Relaxed structures from a DFT study of these cases:
- tetrakis(tert-butoxo)hafnium adsorbed on a full inhibitor layer of 3-hexyne (bound by hexyne → C6H9* + ½ H2; 2.7 per nm²) on bare Cu(111)
- the reaction Hf(OtBu)4 → C16H35HfO4* + H* (by C-H scission; Hf(OtBu)4 = tetrakis(tert-butoxo)hafnium) at a full inhibitor layer of 3-hexyne (bound by hexyne → C6H9* + ½ H2; 2.7 per nm²) on bare Cu(111)
- the reaction Hf(OtBu)4 → Hf(OtBu)3* + OtBu* (Hf(OtBu)4 = tetrakis(tert-butoxo)hafnium) at a full inhibitor layer of 3-hexyne (bound by hexyne → C6H9* + ½ H2; 2.7 per nm²) on bare Cu(111)
- tetrakis(tert-butoxo)hafnium adsorbed on a full inhibitor layer of 3-hexyne (bound by hexyne → C6H9* + ½ H2; 2.7 per nm²), less one molecule per cell, on bare Cu(111)
- the reaction Hf(OtBu)4 → C16H35HfO4* + H* (by C-H scission; Hf(OtBu)4 = tetrakis(tert-butoxo)hafnium) at a full inhibitor layer of 3-hexyne (bound by hexyne → C6H9* + ½ H2; 2.7 per nm²), less one molecule per cell, on bare Cu(111)
- the reaction Hf(OtBu)4 → Hf(OtBu)3* + OtBu* (Hf(OtBu)4 = tetrakis(tert-butoxo)hafnium) at a full inhibitor layer of 3-hexyne (bound by hexyne → C6H9* + ½ H2; 2.7 per nm²), less one molecule per cell, on bare Cu(111)

They can include metastable forms and reference structures, such as a clean host or a free molecule. Learned potentials proposed many of the starting structures, and made any amorphous part.

A slab (C34Cu108H63HfO4), relaxed in r2SCAN+rVV10 with the first 54 atoms held:
210
Lattice="13.0813 0 0 -6.5407 11.3288 0 0 0 30" pbc="T T F"
Cu 2.907 0 6
Cu 7.267 0 6
Cu 11.628 0 6
Cu 0.727 1.259 6
Cu 5.087 1.259 6
Cu 9.448 1.259 6
Cu -1.454 2.518 6
Cu 2.907 2.518 6
Cu 7.267 2.518 6
Cu 0.727 3.776 6
Cu 5.087 3.776 6
Cu 9.448 3.776 6
Cu -1.454 5.035 6
Cu 2.907 5.035 6
Cu 7.267 5.035 6
Cu -3.634 6.294 6
Cu 0.727 6.294 6
Cu 5.087 6.294 6
Cu -1.454 7.553 6
Cu 2.907 7.553 6
Cu 7.267 7.553 6
Cu -3.634 8.811 6
Cu 0.727 8.811 6
Cu 5.087 8.811 6
Cu -5.814 10.07 6
Cu -1.453 10.07 6
Cu 2.907 10.07 6
Cu 1.454 0 8.056
Cu 5.814 0 8.056
Cu 10.174 0 8.056
Cu -0.727 1.259 8.056
Cu 3.634 1.259 8.056
Cu 7.994 1.259 8.056
Cu 1.454 2.518 8.056
Cu 5.814 2.518 8.056
Cu 10.174 2.518 8.056
Cu -0.727 3.776 8.056
Cu 3.634 3.776 8.056
Cu 7.994 3.776 8.056
Cu -2.907 5.035 8.056
Cu 1.454 5.035 8.056
Cu 5.814 5.035 8.056
Cu -0.727 6.294 8.056
Cu 3.634 6.294 8.056
Cu 7.994 6.294 8.056
Cu -2.907 7.553 8.056
Cu 1.454 7.553 8.056
Cu 5.814 7.553 8.056
Cu -5.087 8.811 8.056
Cu -0.727 8.811 8.056
Cu 3.634 8.811 8.056
Cu -2.907 10.07 8.056
Cu 1.454 10.07 8.056
Cu 5.814 10.07 8.056
Cu 8.686 0.003 10.134
Cu 2.182 1.237 10.097
Cu 6.516 1.235 10.123
Cu 10.886 1.249 10.099
Cu -0.025 2.527 10.146
Cu 4.349 2.504 10.095
Cu 8.716 2.503 10.1
Cu 2.143 3.764 10.084
Cu 6.525 3.792 10.088
Cu -0.018 5.031 10.108
Cu 8.698 4.994 10.14
Cu 4.348 5.051 10.094
Cu -2.181 6.256 10.099
Cu 2.158 6.289 10.095
Cu 6.52 6.298 10.098
Cu -0.003 7.526 10.097
Cu 8.712 7.53 10.081
Cu 4.383 7.553 10.122
Cu -2.163 8.772 10.107
Cu 2.176 8.811 10.062
Cu 6.546 8.788 10.117
Cu 4.373 10.039 10.113
Cu -4.349 10.069 10.084
Cu -0.024 10.07 10.112
Cu -2.173 11.317 10.092
Cu 6.537 11.325 10.074
Cu 10.888 3.759 10.157
Cu 0.745 1.25 12.118
Cu 9.382 1.192 12.133
Cu 2.85 2.543 12.099
Cu 7.208 2.568 12.066
Cu 5.038 3.799 12.099
Cu 2.871 5.017 12.086
Cu 9.458 6.267 12.103
Cu 2.906 7.581 12.077
Cu -3.634 8.774 12.082
Cu 0.751 8.798 12.067
Cu 2.9 10.049 12.096
Cu -5.767 10.101 12.084
Cu 5.124 11.29 12.087
Cu 5.038 1.372 12.204
Cu -1.409 2.455 12.196
Cu 0.686 3.822 12.236
Cu 9.359 3.789 12.222
Cu -1.511 4.982 12.226
Cu 7.198 5.081 12.201
Cu 4.972 6.254 12.229
Cu 0.806 6.351 12.213
Cu -1.426 7.467 12.195
Cu 7.372 7.551 12.173
Cu 5.126 8.83 12.25
Cu -1.51 9.939 12.168
Cu -3.604 11.324 12.16
Cu 0.681 11.297 12.255
O 10.173 2.367 13.552
C -2.231 11.287 13.636
C 5.658 0.092 13.667
C 0.125 5.144 13.74
C -0.712 6.23 13.732
C 6.54 6.343 13.678
C 5.706 7.424 13.711
H 2.874 4.854 14.42
H -3.411 6.51 14.358
C 5.421 8.594 14.394
C 0.302 11.252 14.364
H 11.106 0.063 14.543
H 9.346 0.042 14.57
H -1.503 8.005 14.627
H 4.383 8.85 14.586
H 0.274 9.113 14.623
H 7.379 0.819 14.652
H 3.058 2.107 14.815
H 7.81 5.047 14.826
H -4.019 10.974 14.798
C 10.234 1.987 14.939
H -0.711 2.085 14.91
H 5.502 4.054 14.872
C -1.335 6.946 14.899
H 7.475 9.028 14.851
C 3.543 0.005 14.951
H 0.864 3.565 15.023
C 0.797 4.655 15.009
C 6.932 5.674 14.987
C 10.225 0.469 15.052
H 8.135 2.5 15.055
H 2.192 6.32 15.143
C 2.195 5.229 15.198
C -2.724 6.374 15.217
C 6.476 9.295 15.207
C 0.565 10.013 15.174
H 6.381 10.383 15.155
H -2.684 5.306 15.432
H 1.619 9.908 15.423
C 3.509 1.414 15.534
C 11.547 2.487 15.509
H -1.486 3.574 15.48
C 5.807 4.834 15.58
H -2.507 10.644 15.649
C 9.041 2.615 15.655
H 7.219 6.461 15.699
H 4.518 1.773 15.754
H 9.198 3.685 15.796
H 4.932 5.449 15.792
H 0.17 4.932 15.873
H 10.255 0.158 16.101
H -3.205 6.879 16.067
H 0.001 10.043 16.119
H 2.6 4.924 16.167
H 6.401 9.007 16.265
H 2.919 1.443 16.454
H 11.674 2.151 16.541
H 6.129 4.353 16.508
H 3.226 9.124 16.496
H 8.876 2.161 16.636
H 3.699 7.422 16.56
Hf -0.665 7.217 17.052
C 3.475 8.301 17.166
O 1.182 7.641 17.357
H -3.942 10.254 17.37
O -1.824 8.635 17.674
H 4.374 8.574 17.724
H 0.063 3.321 17.764
H 10.573 3.454 17.898
H -4.371 7.876 17.885
O -1.108 5.656 18.058
C 2.322 8.019 18.118
H -2.582 11.114 18.11
H 1.669 10.072 18.238
C -3.36 10.368 18.285
H 2.92 5.973 18.458
C -2.738 9.038 18.69
C 0.107 3.73 18.774
C -3.823 7.972 18.825
C 10.675 3.849 18.906
H 1.029 4.305 18.872
C 1.97 9.271 18.917
C -1.1 4.626 19.037
C 2.689 6.864 19.045
H 9.824 4.505 19.102
H -3.378 7.005 19.065
H -4.022 10.735 19.073
H 0.136 2.901 19.485
H 2.824 9.616 19.504
H 10.642 3.017 19.614
H 3.565 7.115 19.649
H -4.535 8.236 19.611
H 1.14 9.066 19.598
H 1.86 6.636 19.717
H -1.193 9.961 19.881
C -1.961 9.194 19.994
H -1.476 8.252 20.261
C -1.002 5.264 20.419
H -0.098 5.871 20.495
H -1.868 5.902 20.604
H -2.624 9.484 20.813
H -0.969 4.497 21.195

A slab (C18Cu108H27), relaxed in r2SCAN+rVV10 with the first 54 atoms held:
153
Lattice="13.0813 0 0 -6.5407 11.3288 0 0 0 25" pbc="T T F"
Cu 2.907 0 6
Cu 7.267 0 6
Cu 11.628 0 6
Cu 0.727 1.259 6
Cu 5.087 1.259 6
Cu 9.448 1.259 6
Cu -1.454 2.518 6
Cu 2.907 2.518 6
Cu 7.267 2.518 6
Cu 0.727 3.776 6
Cu 5.087 3.776 6
Cu 9.448 3.776 6
Cu -1.454 5.035 6
Cu 2.907 5.035 6
Cu 7.267 5.035 6
Cu -3.634 6.294 6
Cu 0.727 6.294 6
Cu 5.087 6.294 6
Cu -1.454 7.553 6
Cu 2.907 7.553 6
Cu 7.267 7.553 6
Cu -3.634 8.811 6
Cu 0.727 8.811 6
Cu 5.087 8.811 6
Cu -5.814 10.07 6
Cu -1.453 10.07 6
Cu 2.907 10.07 6
Cu 1.454 0 8.056
Cu 5.814 0 8.056
Cu 10.174 0 8.056
Cu -0.727 1.259 8.056
Cu 3.634 1.259 8.056
Cu 7.994 1.259 8.056
Cu 1.454 2.518 8.056
Cu 5.814 2.518 8.056
Cu 10.174 2.518 8.056
Cu -0.727 3.776 8.056
Cu 3.634 3.776 8.056
Cu 7.994 3.776 8.056
Cu -2.907 5.035 8.056
Cu 1.454 5.035 8.056
Cu 5.814 5.035 8.056
Cu -0.727 6.294 8.056
Cu 3.634 6.294 8.056
Cu 7.994 6.294 8.056
Cu -2.907 7.553 8.056
Cu 1.454 7.553 8.056
Cu 5.814 7.553 8.056
Cu -5.087 8.811 8.056
Cu -0.727 8.811 8.056
Cu 3.634 8.811 8.056
Cu -2.907 10.07 8.056
Cu 1.454 10.07 8.056
Cu 5.814 10.07 8.056
Cu 2.184 1.227 10.112
Cu 6.515 1.242 10.124
Cu 10.887 1.238 10.083
Cu -0.009 2.519 10.106
Cu 4.35 2.498 10.1
Cu 8.706 2.491 10.077
Cu 2.141 3.764 10.092
Cu 6.528 3.79 10.099
Cu 10.892 3.763 10.099
Cu -0.018 5.04 10.113
Cu 4.348 5.044 10.091
Cu 8.692 5.015 10.097
Cu -2.175 6.268 10.114
Cu 2.162 6.286 10.099
Cu 6.523 6.299 10.104
Cu -0.01 7.525 10.116
Cu 4.385 7.548 10.116
Cu 8.71 7.539 10.089
Cu -2.154 8.782 10.126
Cu 2.188 8.815 10.064
Cu 6.541 8.791 10.131
Cu 4.379 10.038 10.121
Cu -4.345 10.07 10.094
Cu -0.017 10.077 10.129
Cu -2.171 11.314 10.104
Cu 2.144 11.322 10.12
Cu 6.53 11.319 10.081
Cu 0.723 1.251 12.117
Cu 9.44 1.252 12.133
Cu 11.592 2.445 12.127
Cu 2.845 2.537 12.111
Cu 7.259 2.569 12.083
Cu 9.393 3.74 12.111
Cu 5.053 3.777 12.099
Cu 2.881 4.998 12.098
Cu 9.437 6.245 12.084
Cu 2.902 7.569 12.071
Cu -3.63 8.782 12.092
Cu 0.773 8.803 12.058
Cu -5.77 10.108 12.091
Cu 2.915 10.077 12.112
Cu 5.092 11.322 12.13
Cu 7.277 0.017 12.25
Cu 5.041 1.358 12.209
Cu 0.664 3.789 12.195
Cu -1.54 4.898 12.2
Cu 7.217 5.081 12.199
Cu 4.98 6.232 12.213
Cu 0.817 6.316 12.225
Cu -1.462 7.491 12.223
Cu 7.364 7.566 12.2
Cu -1.472 9.97 12.208
Cu -3.579 11.319 12.199
Cu 5.1 8.831 12.255
C -0.062 5.039 13.688
C -0.587 6.288 13.729
C 6.519 6.355 13.682
C 5.687 7.425 13.728
C -2.111 11.302 13.694
C 5.77 0.097 13.751
C 7.012 0.178 14.357
C -1.328 7.269 14.363
C 5.189 8.534 14.386
H 7.373 1.181 14.58
H -0.839 8.214 14.584
H 4.118 8.57 14.578
H 2.508 4.803 14.738
H -3.064 6.057 14.75
H 0.921 9.415 14.682
H 3.137 2.137 14.844
H 0.503 3.306 14.841
H 7.672 4.919 14.807
H 7.093 9.422 14.839
H -3.95 11.017 14.787
H 5.278 4.168 14.852
C 3.611 0.032 14.982
C 0.399 4.385 14.988
C 6.862 5.634 14.981
H -3.309 7.786 15.041
C -2.589 6.968 15.125
C 1.106 10.389 15.141
C 6.063 9.448 15.201
H 2.188 10.527 15.193
H 5.713 10.481 15.151
C 1.719 4.967 15.481
C 3.578 1.44 15.565
C 5.654 4.91 15.565
H 1.636 6.045 15.643
H -0.385 4.538 15.739
H 7.235 6.381 15.693
H -2.484 10.662 15.701
H 4.586 1.792 15.794
H 4.842 5.611 15.773
H -2.367 6.822 16.19
H 0.714 10.367 16.167
H 6.059 9.138 16.254
H 2.028 4.493 16.415
H 2.982 1.467 16.479
H 5.919 4.397 16.492

A slab (C34Cu108H63HfO4), relaxed in r2SCAN+rVV10 with the first 54 atoms held:
210
Lattice="13.0813 0 0 -6.5407 11.3288 0 0 0 30" pbc="T T F"
Cu 2.907 0 6
Cu 7.267 0 6
Cu 11.628 0 6
Cu 0.727 1.259 6
Cu 5.087 1.259 6
Cu 9.448 1.259 6
Cu -1.454 2.518 6
Cu 2.907 2.518 6
Cu 7.267 2.518 6
Cu 0.727 3.776 6
Cu 5.087 3.776 6
Cu 9.448 3.776 6
Cu -1.454 5.035 6
Cu 2.907 5.035 6
Cu 7.267 5.035 6
Cu -3.634 6.294 6
Cu 0.727 6.294 6
Cu 5.087 6.294 6
Cu -1.454 7.553 6
Cu 2.907 7.553 6
Cu 7.267 7.553 6
Cu -3.634 8.811 6
Cu 0.727 8.811 6
Cu 5.087 8.811 6
Cu -5.814 10.07 6
Cu -1.453 10.07 6
Cu 2.907 10.07 6
Cu 1.454 0 8.056
Cu 5.814 0 8.056
Cu 10.174 0 8.056
Cu -0.727 1.259 8.056
Cu 3.634 1.259 8.056
Cu 7.994 1.259 8.056
Cu 1.454 2.518 8.056
Cu 5.814 2.518 8.056
Cu 10.174 2.518 8.056
Cu -0.727 3.776 8.056
Cu 3.634 3.776 8.056
Cu 7.994 3.776 8.056
Cu -2.907 5.035 8.056
Cu 1.454 5.035 8.056
Cu 5.814 5.035 8.056
Cu -0.727 6.294 8.056
Cu 3.634 6.294 8.056
Cu 7.994 6.294 8.056
Cu -2.907 7.553 8.056
Cu 1.454 7.553 8.056
Cu 5.814 7.553 8.056
Cu -5.087 8.811 8.056
Cu -0.727 8.811 8.056
Cu 3.634 8.811 8.056
Cu -2.907 10.07 8.056
Cu 1.454 10.07 8.056
Cu 5.814 10.07 8.056
Cu 2.184 1.227 10.095
Cu 6.525 1.246 10.132
Cu 10.862 1.236 10.074
Cu 0.001 2.513 10.104
Cu 4.357 2.501 10.094
Cu 8.731 2.495 10.12
Cu 2.155 3.758 10.084
Cu 6.536 3.79 10.099
Cu 10.904 3.767 10.131
Cu -0.004 5.023 10.133
Cu 4.315 5.041 10.13
Cu 8.701 5.007 10.122
Cu -2.179 6.263 10.084
Cu 2.168 6.284 10.08
Cu 6.51 6.297 10.092
Cu 0.009 7.53 10.097
Cu 4.365 7.538 10.127
Cu 8.71 7.541 10.077
Cu -2.174 8.814 10.071
Cu 2.177 8.823 10.073
Cu 6.529 8.784 10.119
Cu 4.362 10.03 10.116
Cu -4.349 10.068 10.087
Cu -0.015 10.088 10.108
Cu -2.167 11.325 10.1
Cu 6.522 11.307 10.065
Cu 8.698 0.033 10.196
Cu 0.754 1.181 12.089
Cu 11.647 2.435 12.085
Cu 2.884 2.499 12.086
Cu 7.247 2.564 12.088
Cu 5.045 3.785 12.097
Cu 9.423 3.789 12.147
Cu -3.6 6.279 12.097
Cu -1.459 7.554 12.06
Cu 2.879 7.586 12.084
Cu -3.628 8.777 12.091
Cu 0.737 8.824 12.081
Cu -5.774 10.067 12.072
Cu 2.888 10.078 12.131
Cu 5.096 11.261 12.102
Cu 5.064 1.361 12.221
Cu 0.699 3.641 12.233
Cu -1.457 5.031 12.219
Cu 2.791 5.004 12.181
Cu 7.2 5.091 12.169
Cu 4.947 6.224 12.238
Cu 0.744 6.395 12.185
Cu 7.379 7.55 12.16
Cu 5.097 8.801 12.244
Cu -1.505 9.977 12.176
Cu -3.593 11.306 12.186
Cu 0.698 11.314 12.263
Cu 9.415 1.332 12.502
H 11.028 1.129 12.988
C 5.658 0.107 13.719
C 0.003 5.017 13.727
C 1.354 5.027 13.674
C 6.576 6.376 13.65
C 5.673 7.402 13.708
C -2.233 11.307 13.694
H 9.412 3.633 14.058
C 9.161 2.555 14.185
C -1.218 5.204 14.346
C 5.303 8.547 14.393
C 0.304 11.198 14.382
H 8.103 2.603 14.486
H 7.479 0.719 14.595
H 2.375 1.802 14.647
H -1.114 2.575 14.632
H -1.169 7.352 14.574
H 4.251 8.71 14.611
H -1.779 4.332 14.655
H 7.954 5.127 14.747
H 3.171 4.681 14.783
H -0.1 9.136 14.825
H 7.311 9.193 14.789
C 7.069 5.74 14.94
H 2.608 7.135 14.882
C 3.552 0.019 15.019
H 11.607 0.896 14.956
H 5.684 4.081 14.972
C 2.151 5.027 14.973
C -1.628 6.474 15.036
H -2.712 6.598 15.013
H -3.856 10.685 14.959
H 1.582 9.6 15.08
H 6.091 10.432 15.09
C 6.299 9.364 15.167
C 0.549 9.943 15.17
C 11.449 1.908 15.323
C 3.091 1.426 15.387
H 3.935 2.12 15.415
C 9.956 2.198 15.475
H 9.394 0.112 15.602
C 6.009 4.894 15.632
C 2.183 6.42 15.593
H 7.394 6.547 15.608
H 1.689 4.312 15.666
H 1.176 6.761 15.845
H -2.328 10.96 15.805
H 5.132 5.496 15.886
H -1.328 6.438 16.092
C 9.342 1.015 16.214
H 6.28 9.096 16.232
H 0.346 10.117 16.236
H 11.916 1.999 16.307
O 9.837 3.351 16.323
H -4.242 8.19 16.319
H 2.605 1.43 16.367
H 8.301 1.218 16.469
H 2.791 6.43 16.501
H 6.405 4.455 16.551
H 9.896 0.834 17.141
H -2.674 8.31 17.123
H 5.752 2.193 17.236
C -3.754 8.363 17.279
H -0.524 4.123 17.441
H 6.829 7.229 17.633
H -4.007 9.37 17.619
O 9.169 6.031 17.768
H 6.717 0.908 17.984
Hf 9.293 4.114 18.007
C 5.981 1.691 18.178
C -4.196 7.315 18.298
C -0.309 4.566 18.417
H -0.677 5.596 18.419
H 5.069 1.219 18.548
H -0.703 1.856 18.561
O 7.654 3.338 18.64
H 5.184 4.283 18.611
H 0.775 4.59 18.552
C 7.384 7.405 18.557
H 7.109 8.388 18.946
C 6.526 2.69 19.197
O 10.69 3.759 19.294
H 7.082 6.646 19.282
H -2.348 7.39 19.415
C -0.503 2.322 19.528
C 5.475 3.75 19.518
C -0.991 3.767 19.528
C -3.42 7.485 19.602
H 0.571 2.271 19.721
H 4.584 3.292 19.953
H -3.609 8.464 20.048
H 7.759 1.252 20.229
H 5.875 4.472 20.232
H 12.057 1.752 20.3
H -3.712 6.715 20.32
C 6.973 1.971 20.466
H 6.14 1.438 20.928
C -0.746 4.418 20.885
H -1.128 5.441 20.884
H 0.321 4.446 21.118
H 7.37 2.689 21.185
H -1.261 3.859 21.667

A slab (C34Cu108H63HfO4), relaxed in r2SCAN+rVV10 with the first 54 atoms held:
210
Lattice="13.0813 0 0 -6.5407 11.3288 0 0 0 30" pbc="T T F"
Cu 2.907 0 6
Cu 7.267 0 6
Cu 11.628 0 6
Cu 0.727 1.259 6
Cu 5.087 1.259 6
Cu 9.448 1.259 6
Cu -1.454 2.518 6
Cu 2.907 2.518 6
Cu 7.267 2.518 6
Cu 0.727 3.776 6
Cu 5.087 3.776 6
Cu 9.448 3.776 6
Cu -1.454 5.035 6
Cu 2.907 5.035 6
Cu 7.267 5.035 6
Cu -3.634 6.294 6
Cu 0.727 6.294 6
Cu 5.087 6.294 6
Cu -1.454 7.553 6
Cu 2.907 7.553 6
Cu 7.267 7.553 6
Cu -3.634 8.811 6
Cu 0.727 8.811 6
Cu 5.087 8.811 6
Cu -5.814 10.07 6
Cu -1.453 10.07 6
Cu 2.907 10.07 6
Cu 1.454 0 8.056
Cu 5.814 0 8.056
Cu 10.174 0 8.056
Cu -0.727 1.259 8.056
Cu 3.634 1.259 8.056
Cu 7.994 1.259 8.056
Cu 1.454 2.518 8.056
Cu 5.814 2.518 8.056
Cu 10.174 2.518 8.056
Cu -0.727 3.776 8.056
Cu 3.634 3.776 8.056
Cu 7.994 3.776 8.056
Cu -2.907 5.035 8.056
Cu 1.454 5.035 8.056
Cu 5.814 5.035 8.056
Cu -0.727 6.294 8.056
Cu 3.634 6.294 8.056
Cu 7.994 6.294 8.056
Cu -2.907 7.553 8.056
Cu 1.454 7.553 8.056
Cu 5.814 7.553 8.056
Cu -5.087 8.811 8.056
Cu -0.727 8.811 8.056
Cu 3.634 8.811 8.056
Cu -2.907 10.07 8.056
Cu 1.454 10.07 8.056
Cu 5.814 10.07 8.056
Cu 8.718 0.011 10.087
Cu 2.168 1.236 10.083
Cu 10.866 1.245 10.09
Cu 6.524 1.274 10.123
Cu 0.008 2.517 10.106
Cu 4.358 2.497 10.09
Cu 8.734 2.496 10.108
Cu 2.175 3.724 10.132
Cu -2.172 3.78 10.105
Cu 6.548 3.778 10.126
Cu 0.003 5.02 10.142
Cu 4.317 5.034 10.134
Cu 8.703 5.017 10.114
Cu -2.167 6.269 10.105
Cu 2.167 6.277 10.07
Cu 6.51 6.292 10.093
Cu 0.005 7.533 10.1
Cu 4.357 7.531 10.127
Cu 8.711 7.536 10.074
Cu -2.173 8.826 10.088
Cu 2.173 8.824 10.082
Cu 6.529 8.772 10.112
Cu 4.366 10.023 10.103
Cu -4.361 10.072 10.096
Cu -0.031 10.079 10.1
Cu -2.192 11.323 10.139
Cu 6.504 11.304 10.08
Cu 7.267 0.002 12.081
Cu 0.661 1.192 12.104
Cu 11.631 2.471 12.067
Cu 5.062 3.765 12.092
Cu 9.461 3.8 12.107
Cu -3.584 6.289 12.106
Cu -1.454 7.593 12.083
Cu 2.872 7.578 12.076
Cu -3.632 8.798 12.074
Cu 0.725 8.848 12.102
Cu 2.875 10.07 12.121
Cu 7.24 10.054 12.082
Cu 5.057 11.302 12.136
Cu 5.184 1.314 12.241
Cu 2.931 2.419 12.178
Cu 7.303 2.557 12.155
Cu -1.445 5.024 12.241
Cu 2.79 5.002 12.181
Cu 7.214 5.11 12.167
Cu 4.949 6.208 12.239
Cu 0.733 6.402 12.169
Cu 7.39 7.553 12.17
Cu 5.098 8.775 12.225
Cu -3.756 11.289 12.18
Cu 0.732 3.628 12.251
Cu -1.474 10.064 12.256
Cu 9.412 1.313 12.355
H 3.625 11.249 13.036
C 4.504 0.126 13.729
C 3.603 1.151 13.674
C 0.021 4.835 13.749
C 1.341 5.142 13.682
C 6.57 6.379 13.653
C 5.648 7.391 13.715
C 8.738 2.446 13.995
H 7.688 2.809 14.082
H 9.323 3.377 14.133
C -1.208 4.877 14.38
C 5.286 8.53 14.406
C -1.681 10.317 14.424
H -1.701 3.926 14.562
H 4.231 8.732 14.576
H -0.63 10.102 14.595
H 2.79 2.827 14.746
H 2.324 7.468 14.716
H 1.561 11.115 14.691
H 3.208 5.105 14.763
H 7.868 5.051 14.763
H -1.229 6.974 14.847
H 10.586 0.338 14.904
C 7.027 5.724 14.947
H 7.294 9.124 14.878
C 3.096 1.8 14.954
H 5.492 4.213 14.958
C 2.154 5.322 14.957
H -2.805 8.536 14.955
H -2.781 6.156 15.106
H 6.095 10.403 15.115
H 2.169 1.271 15.217
C -1.695 6.046 15.188
C 6.274 9.328 15.21
H -3.666 10.055 15.194
H 6.903 0.928 15.331
C 8.927 1.68 15.324
C -2.687 9.577 15.262
H 11.08 1.958 15.401
C 7.919 0.548 15.456
C 2.029 6.748 15.487
C 10.342 1.169 15.562
C 5.912 4.958 15.643
H 7.406 6.515 15.607
H 1.807 4.613 15.717
H 5.025 2.23 15.842
H 0.999 6.977 15.77
H 5.104 5.63 15.945
C 4.074 1.774 16.123
H 0.175 2.966 16.3
H -1.463 5.903 16.251
H 6.199 9.072 16.276
H -2.372 9.574 16.311
H 8.003 0.081 16.441
O 8.643 2.638 16.355
H 2.67 6.891 16.361
H 4.279 0.756 16.456
H 6.291 4.443 16.528
H 10.427 0.826 16.599
H -4.39 7.848 16.915
H 3.674 2.336 16.971
H -0.242 1.494 17.192
C 0.23 2.475 17.275
H 1.282 2.33 17.532
H 0.236 5.189 17.509
H 6.508 6.892 17.763
H -2.892 7.538 17.801
O -1.807 3.542 17.924
Hf 9.35 3.57 17.889
O 8.671 5.388 17.859
C -3.962 7.726 17.911
H 6.664 1.57 18.125
C -0.469 3.321 18.336
C 0.219 4.676 18.472
H -4.099 8.659 18.463
C 8.457 6.557 18.633
H 1.25 4.557 18.815
C 6.952 6.78 18.754
H 8.511 0.087 18.988
H 6.039 2.882 19.139
C 6.437 1.864 19.153
H -0.316 5.301 19.19
H 6.485 5.922 19.243
H 6.734 7.676 19.339
H 5.663 1.198 19.542
O 8.668 2.684 19.457
H 12.056 1.642 19.573
C -0.496 2.591 19.675
H -2.925 6.182 19.913
C 8.285 0.396 20.011
C 7.699 1.805 20.011
H 0.517 2.389 20.031
C 9.081 6.358 20.012
H -1.014 3.194 20.423
H 1.044 11.007 20.443
H 8.632 5.493 20.507
H 9.209 0.376 20.591
H -4.145 7.235 20.647
C 7.409 2.272 21.433
H 7.014 3.29 21.419
H 6.677 1.623 21.917
H 8.327 2.266 22.023
